Relaxed surfaces of BaEuF4 (R-3m)

Miller indices refer to the conventional cell with roughly a = 4.3 Å, c = 20.9 Å. A slab's termination, or an adsorbate's site, needn't be the most stable one. Unless it was free, the lattice is the bulk crystal's, which may come from another functional.

A (01-12) slab (4 Ba, 4 Eu and 16 F atoms, net moment 28 μB), relaxed in r2SCAN:
24
Lattice="4.2471 0 0 0 7.3421 0 0 0 27.9985" pbc="T T F"
F 2.124 6.278 7.976
F 0 2.307 8.111
Ba 0 4.919 8.707
Eu 2.124 1.205 8.944
F 2.124 3.633 9.621
F 0 0.028 9.785
F 2.124 1.135 11.389
F 0 4.969 11.367
Ba 2.124 3.678 12.251
Eu 0 7.312 12.281
F 0 2.335 13.098
F 2.124 6.201 13.154
F 0 7.226 14.844
F 2.124 3.75 14.901
Ba 0 2.408 15.748
Eu 2.124 6.115 15.717
F 2.124 1.116 16.632
F 0 4.951 16.61
F 2.124 6.057 18.213
F 0 2.453 18.377
Eu 0 4.88 19.054
Ba 2.124 1.167 19.292
F 2.124 3.778 19.887
F 0 7.15 20.022

A (0001) slab (2 Ba, 2 Eu and 8 F atoms, net moment 14 μB), relaxed in r2SCAN with the first 6 atoms held:
12
Lattice="4.2471 0 0 -2.1236 3.6781 0 0 0 27.9153" pbc="T T F"
F 2.124 1.226 11.557
Eu 0 2.452 12.326
F 0 0 13.095
F 0 2.452 14.821
Ba 0 0 15.786
F 2.124 1.226 16.752
F 0 0 7.991
Ba 2.124 1.226 8.888
F 0 2.452 9.858
F 0 0 18.429
Eu 2.124 1.226 19.206
F 0 2.452 19.906

A (01-15) slab (4 Ba, 4 Eu and 16 F atoms, net moment 28 μB), relaxed in r2SCAN with the first 10 atoms held:
24
Lattice="4.2471 0 0 2.1236 9.2452 0 0 0 26.1219" pbc="T T F"
Ba 4.247 1.929 10.931
F 2.124 0.393 11.208
F 4.247 6.72 11.899
Eu 2.124 5.332 12.307
F 4.247 3.943 12.715
F 4.247 1.026 13.407
Ba 4.247 8.735 13.684
F 2.124 7.199 13.962
F 2.124 4.281 14.653
Eu 4.247 2.893 15.061
F 4.247 6.043 7.933
Ba 2.124 4.51 8.22
F 4.247 3.105 8.543
F 2.124 8.96 9.369
Eu 4.247 7.734 9.667
F 2.124 6.299 10.042
F 2.124 3.494 10.651
F 2.124 1.512 15.391
F 4.247 7.816 16.119
Ba 2.124 6.228 16.497
F 4.247 4.801 16.617
F 4.247 1.73 17.238
Eu 2.124 0.463 17.58
F 2.124 8.359 18.042

A (11-20) slab (5 Ba, 5 Eu and 20 F atoms, net moment 35 μB), relaxed in r2SCAN:
30
Lattice="7.3421 0 0 -2.4568 6.9339 0 0 0 24.2943" pbc="T T F"
Ba 0 0 7.878
F 0.18 2.611 7.92
F 4.705 4.323 7.92
F 2.454 0.995 8.095
F 2.432 5.939 8.095
Eu 2.443 3.467 8.192
Ba -1.228 3.467 9.937
Eu 3.671 0 9.992
F 6.045 0.826 9.975
F -1.16 6.108 9.975
F 3.594 2.571 10.116
F 1.291 4.363 10.116
Ba 0 0 12.147
F 2.531 0.887 12.147
F 0.087 2.633 12.147
Eu 2.443 3.467 12.147
F 4.799 4.301 12.147
F 2.354 6.047 12.147
F 3.594 2.571 14.178
F 1.291 4.363 14.178
Eu 3.671 0 14.302
F 6.045 0.826 14.319
F -1.16 6.108 14.319
Ba -1.228 3.467 14.357
Eu 2.443 3.467 16.102
F 2.454 0.995 16.199
F 2.432 5.939 16.199
Ba 0 0 16.416
F 0.18 2.611 16.374
F 4.705 4.323 16.374

A (01-18) slab (5 Ba, 5 Eu and 20 F atoms, net moment 35 μB), relaxed in r2SCAN:
30
Lattice="4.2471 0 0 0 12.0041 0 0 0 24.4463" pbc="T T F"
F 0 1.627 7.919
Ba 2.124 3.106 8.025
F 0 10.171 8.027
F 0 4.529 8.196
Eu 2.124 8.811 8.202
F 0 7.498 8.286
Ba 0 11.985 9.934
F 2.124 10.384 10.012
F 2.124 1.577 10.134
F 2.124 7.345 10.133
F 2.124 4.52 10.241
Eu 0 5.93 10.161
F 0 1.534 12.243
Eu 2.124 2.962 12.223
F 0 4.39 12.203
F 0 7.38 12.21
Ba 2.124 8.964 12.223
F 0 10.549 12.237
F 2.124 1.404 14.205
F 2.124 4.348 14.312
F 2.124 10.583 14.313
Eu 0 11.998 14.286
F 2.124 7.545 14.434
Ba 0 5.944 14.513
Eu 2.124 9.118 16.244
F 0 10.43 16.16
F 0 1.395 16.25
Ba 2.124 2.818 16.422
F 0 7.757 16.419
F 0 4.297 16.527

A (10-11) slab (8 Ba, 8 Eu and 32 F atoms, net moment 56 μB), relaxed in r2SCAN:
48
Lattice="7.3421 0 0 2.4568 8.1312 0 0 0 30.2869" pbc="T T F"
Ba 7 0.093 7.919
F 4.695 0.814 8.556
F 5.458 5.021 8.666
F 7.149 2.127 9.28
F 8.441 6.467 9.295
Eu 4.958 3.026 9.831
Eu 6.155 6.952 9.857
F 3.778 7.74 9.87
F 2.709 3.617 10.276
F 3.756 1.007 11.173
F 5.026 5.207 11.285
Ba 1.257 1.865 11.42
Ba 2.469 5.882 11.432
F 6.027 2.634 12.023
F 7.294 6.654 12.046
F 7.259 0.034 12.847
F 8.465 4.088 12.899
Eu 4.913 0.736 13.331
Eu 6.142 4.796 13.397
F 2.565 1.45 13.764
F 3.775 5.507 13.794
F 5.012 2.921 14.687
F 6.229 6.994 14.654
Ba 3.679 7.769 15.131
Ba 2.463 3.686 15.156
F 6.015 0.402 15.599
F 7.255 4.461 15.633
F 1.12 1.873 16.523
F 2.367 5.947 16.493
Eu 7.342 6.659 16.89
Eu 6.114 2.587 16.955
F 3.768 3.289 17.44
F 5.019 7.366 17.388
F 6.19 4.801 18.241
F 5 0.689 18.264
Ba 2.429 1.459 18.867
Ba 3.673 5.573 18.855
F 8.459 6.247 19.002
F 7.271 2.316 19.114
F 3.433 7.838 20.01
F 2.364 3.715 20.417
Eu 7.329 4.503 20.43
Eu 6.069 0.298 20.456
F 3.879 1.197 21.007
F 5.043 4.988 20.992
F 8.026 6.434 21.621
F 6.332 2.51 21.73
Ba 4.027 3.23 22.368
